Relaxed structures: P-43n Ag3PO4(100) on Fm-3m PbSe(100)

2 cells of Ag3PO4(100) on 4 of PbSe(100), with [011] along [011]; the film is strained by +2.7% and +2.7% in the plane and −3.5% along its normal. The learned potential PET-MAD placed the film on the substrate, for up to three pairs of terminations. DFT then relaxed up to 6 Å on each side of the interface, with the rest of the substrate held and the rest of the film rigid, and the same atoms of each slab alone.

The interface (48 Ag, 64 O, 16 P, 32 Pb and 32 Se atoms), relaxed in r2SCAN+rVV10:
192
Lattice="8.6904 0 0 0 8.6904 0 0 0 60.48" pbc="T T F"
Pb 2.167 2.171 7.336
Pb 6.513 2.171 7.336
Se 4.343 4.338 7.315
Se 8.688 4.338 7.315
Pb 2.167 6.516 7.336
Pb 6.513 6.516 7.336
Se 4.343 8.683 7.315
Se 8.688 8.683 7.315
Pb 4.342 0 10.213
Pb 8.687 0 10.213
Se 2.168 2.169 10.22
Se 6.513 2.169 10.22
Pb 4.342 4.345 10.213
Pb 8.687 4.345 10.213
Se 2.168 6.514 10.22
Se 6.513 6.514 10.22
Se 0 0 13.422
Se 4.345 0 13.422
Pb 2.173 2.173 13.422
Pb 6.518 2.173 13.422
Se 0 4.345 13.422
Se 4.345 4.345 13.422
Pb 2.173 6.518 13.422
Pb 6.518 6.518 13.422
Pb 0 0 16.494
Pb 4.345 0 16.494
Se 2.173 2.173 16.494
Se 6.518 2.173 16.494
Pb 0 4.345 16.494
Pb 4.345 4.345 16.494
Se 2.173 6.518 16.494
Se 6.518 6.518 16.494
Se 0 0 19.567
Se 4.345 0 19.567
Pb 2.173 2.173 19.567
Pb 6.518 2.173 19.567
Se 0 4.345 19.567
Se 4.345 4.345 19.567
Pb 2.173 6.518 19.567
Pb 6.518 6.518 19.567
Pb 0 0 22.639
Pb 4.345 0 22.639
Se 2.173 2.173 22.639
Se 6.518 2.173 22.639
Pb 0 4.345 22.639
Pb 4.345 4.345 22.639
Se 2.173 6.518 22.639
Se 6.518 6.518 22.639
Pb 6.477 2.198 25.607
Se 4.358 4.345 25.643
Pb 2.122 6.489 25.592
Se 0.014 8.679 25.604
Se 8.671 4.319 25.737
Se 4.327 8.663 25.705
Pb 2.2 2.213 25.753
Pb 6.549 6.518 25.781
Pb 0.17 0.093 28.674
Se 2.201 2.172 28.671
Se 6.517 6.515 28.723
Pb 4.195 8.564 28.669
Pb 8.684 4.136 28.904
Pb 4.321 4.521 28.902
Se 6.184 2.105 29.178
Se 1.872 6.435 29.229
Ag 6.581 8.504 30.657
O 0.188 0.615 31.071
O 0.146 3.2 31.21
O 4.59 4.916 31.174
O 4.477 7.497 31.246
Ag 5.608 2.47 31.633
Ag 1.275 6.819 31.66
P 0.306 1.86 31.971
P 4.667 6.176 32.045
Ag 3.206 0.375 32.061
Ag 7.571 4.745 32.087
O 1.739 1.874 32.622
O 6.11 6.253 32.678
O 7.931 1.763 33.079
Ag 2.611 3.987 33.195
O 3.61 6.078 33.155
Ag 7.002 8.338 33.404
O 4.914 3.017 33.68
O 0.555 7.373 33.691
O 4.834 0.502 33.986
O 0.482 4.857 33.992
Ag 1.405 0.946 34.721
P 4.845 1.867 34.721
Ag 5.766 5.197 34.728
P 0.494 6.215 34.731
Ag 7.817 3.254 34.916
Ag 3.431 7.642 34.933
O 6.098 1.91 35.649
O 3.564 2.019 35.581
O 7.899 6.371 35.587
O 1.745 6.264 35.655
Ag 2.742 4.15 36.198
Ag 7.088 8.495 36.198
O 0.545 0.7 36.781
O 0.592 3.256 36.778
O 4.89 5.045 36.781
O 4.937 7.601 36.778
Ag 3.789 0.857 37.644
Ag 6.052 3.118 37.642
Ag 8.135 5.202 37.644
Ag 1.706 7.463 37.642
P 0.567 1.979 37.659
P 4.913 6.324 37.659
O 1.844 1.988 38.54
O 7.977 1.971 38.536
O 3.632 6.316 38.536
O 6.189 6.333 38.54
Ag 2.744 4.15 39.087
Ag 7.089 8.495 39.087
O 4.921 0.701 39.653
O 4.911 3.258 39.658
O 0.576 5.046 39.653
O 0.566 7.603 39.658
P 4.916 1.977 40.533
Ag 8.139 3.102 40.546
P 0.571 6.323 40.533
Ag 3.794 7.447 40.546
Ag 1.7 0.848 40.553
Ag 6.045 5.193 40.553
O 6.192 1.947 41.416
O 3.638 2.006 41.413
O 1.847 6.292 41.416
O 7.983 6.351 41.413
Ag 2.742 4.15 41.97
Ag 7.088 8.495 41.97
O 0.545 0.7 42.554
O 0.592 3.256 42.55
O 4.89 5.045 42.554
O 4.937 7.601 42.55
Ag 3.789 0.857 43.416
P 0.567 1.979 43.432
Ag 6.052 3.118 43.414
Ag 8.135 5.202 43.416
P 4.913 6.324 43.432
Ag 1.706 7.463 43.414
O 1.844 1.988 44.313
O 7.977 1.971 44.308
O 3.632 6.316 44.308
O 6.189 6.333 44.313
Ag 2.744 4.15 44.86
Ag 7.089 8.495 44.86
O 4.921 0.701 45.425
O 4.911 3.258 45.431
O 0.576 5.046 45.425
O 0.566 7.603 45.431
Ag 1.7 0.848 46.325
P 4.916 1.977 46.306
Ag 8.139 3.102 46.319
Ag 6.045 5.193 46.325
P 0.571 6.323 46.306
Ag 3.794 7.447 46.319
O 6.192 1.947 47.189
O 3.638 2.006 47.186
O 1.847 6.292 47.189
O 7.983 6.351 47.186
Ag 2.742 4.15 47.743
Ag 7.088 8.495 47.743
O 0.529 3.146 48.317
O 0.568 0.565 48.385
O 5.035 5.018 48.403
O 5.066 7.56 48.365
Ag 3.793 0.614 49.21
P 0.604 1.884 49.223
Ag 6.306 3.18 49.193
Ag 8.21 5.386 49.229
P 4.966 6.305 49.264
Ag 1.668 7.426 49.35
O 3.639 6.322 50.025
O 1.915 1.923 50.059
O 8.043 1.829 50.178
O 6.153 6.318 50.286
Ag 3.12 4.038 50.449
O 4.61 2.281 50.591
O 1.167 5.356 50.761
Ag 7.284 8.356 50.96
Ag 6.018 4.641 51.717
Ag 1.858 0.551 51.905
Ag 8.463 3.206 51.867
O 5.238 0.303 52.012
O 0.522 7.469 52.013
P 4.854 1.799 52.063
P 0.902 5.981 52.176
Ag 3.869 7.35 52.311
O 5.939 2.698 52.703
O 3.52 1.9 52.884
O 8.501 5.154 52.886
O 2.278 5.921 52.961
Ag 2.875 3.897 53.151

The strained slab of P-43n Ag3PO4(100) alone (48 Ag, 64 O and 16 P atoms), relaxed in r2SCAN+rVV10:
128
Lattice="8.6904 0 0 0 8.6904 0 0 0 35.84" pbc="T T F"
Ag 7.321 8.551 6.723
O 5.283 7.966 6.987
O 0.659 0.438 7.051
O 6.097 5.552 7.096
O 8.423 2.8 7.17
Ag 3.895 0.937 7.626
O 2.193 2.325 7.743
P 0.737 1.817 7.801
O 3.728 6.159 7.847
P 5.209 6.602 7.771
Ag 2.043 7.54 7.888
Ag 6.518 2.852 8.191
Ag 7.924 5.271 8.196
Ag 2.889 4.241 9.026
O 5.741 6.851 9.222
O 0.324 1.588 9.291
Ag 7.224 0.046 9.429
O 4.916 3.181 9.657
O 0.77 5.042 9.728
O 0.647 7.579 9.831
O 4.928 0.657 9.86
Ag 3.824 7.309 10.55
Ag 1.941 0.723 10.719
P 4.927 1.97 10.656
Ag 8.116 3.215 10.68
Ag 6.056 5.135 10.688
P 0.696 6.294 10.672
O 3.659 2.047 11.545
O 6.213 2.04 11.524
O 8.115 6.22 11.549
O 1.987 6.278 11.543
Ag 2.76 4.113 12.137
Ag 7.105 8.459 12.137
O 0.562 0.664 12.721
O 0.609 3.219 12.717
O 4.907 5.009 12.721
O 4.954 7.565 12.717
Ag 3.807 0.821 13.583
P 0.585 1.943 13.599
Ag 6.069 3.082 13.581
Ag 8.152 5.166 13.583
P 4.93 6.288 13.599
Ag 1.724 7.427 13.581
O 7.994 1.935 14.475
O 1.861 1.952 14.48
O 3.649 6.28 14.475
O 6.206 6.297 14.48
Ag 2.761 4.114 15.027
Ag 7.106 8.459 15.027
O 4.938 0.664 15.592
O 4.928 3.222 15.598
O 0.593 5.01 15.592
O 0.583 7.567 15.598
Ag 1.717 0.811 16.492
P 4.934 1.941 16.473
Ag 8.156 3.066 16.486
Ag 6.062 5.156 16.492
P 0.588 6.286 16.473
Ag 3.811 7.411 16.486
O 6.209 1.911 17.356
O 3.655 1.969 17.353
O 1.864 6.256 17.356
O 8.001 6.315 17.353
Ag 2.76 4.113 17.91
Ag 7.105 8.459 17.91
O 0.562 0.664 18.493
O 0.609 3.219 18.489
O 4.907 5.009 18.493
O 4.954 7.565 18.489
Ag 3.807 0.821 19.356
P 0.585 1.943 19.371
Ag 6.069 3.082 19.354
Ag 8.152 5.166 19.356
P 4.93 6.288 19.371
Ag 1.724 7.427 19.354
O 7.994 1.935 20.247
O 3.649 6.28 20.247
O 1.861 1.952 20.252
O 6.206 6.297 20.252
Ag 2.761 4.114 20.799
Ag 7.106 8.459 20.799
O 4.938 0.664 21.365
O 4.928 3.222 21.37
O 0.593 5.01 21.365
O 0.583 7.567 21.37
P 4.934 1.941 22.245
P 0.588 6.286 22.245
Ag 1.717 0.811 22.264
Ag 8.156 3.066 22.258
Ag 6.062 5.156 22.264
Ag 3.811 7.411 22.258
O 6.209 1.911 23.128
O 3.655 1.969 23.125
O 1.864 6.256 23.128
O 8.001 6.315 23.125
Ag 2.76 4.113 23.682
Ag 7.105 8.459 23.682
O 0.585 0.529 24.324
O 0.546 3.109 24.257
O 5.052 4.982 24.343
O 5.083 7.524 24.305
Ag 3.81 0.578 25.149
Ag 6.323 3.144 25.132
P 0.621 1.848 25.162
Ag 8.227 5.349 25.169
P 4.984 6.269 25.203
Ag 1.685 7.39 25.29
O 1.932 1.887 25.998
O 3.656 6.286 25.965
O 8.06 1.792 26.117
O 6.171 6.282 26.225
Ag 3.138 4.002 26.388
O 4.627 2.245 26.531
O 1.184 5.32 26.7
Ag 7.301 8.319 26.9
Ag 6.035 4.605 27.657
Ag 1.875 0.515 27.845
Ag 8.48 3.169 27.806
O 5.255 0.266 27.952
P 4.871 1.763 28.002
O 0.539 7.433 27.953
P 0.919 5.944 28.115
Ag 3.886 7.314 28.251
O 5.956 2.662 28.642
O 3.537 1.864 28.823
O 8.518 5.118 28.825
O 2.295 5.885 28.9
Ag 2.892 3.861 29.091
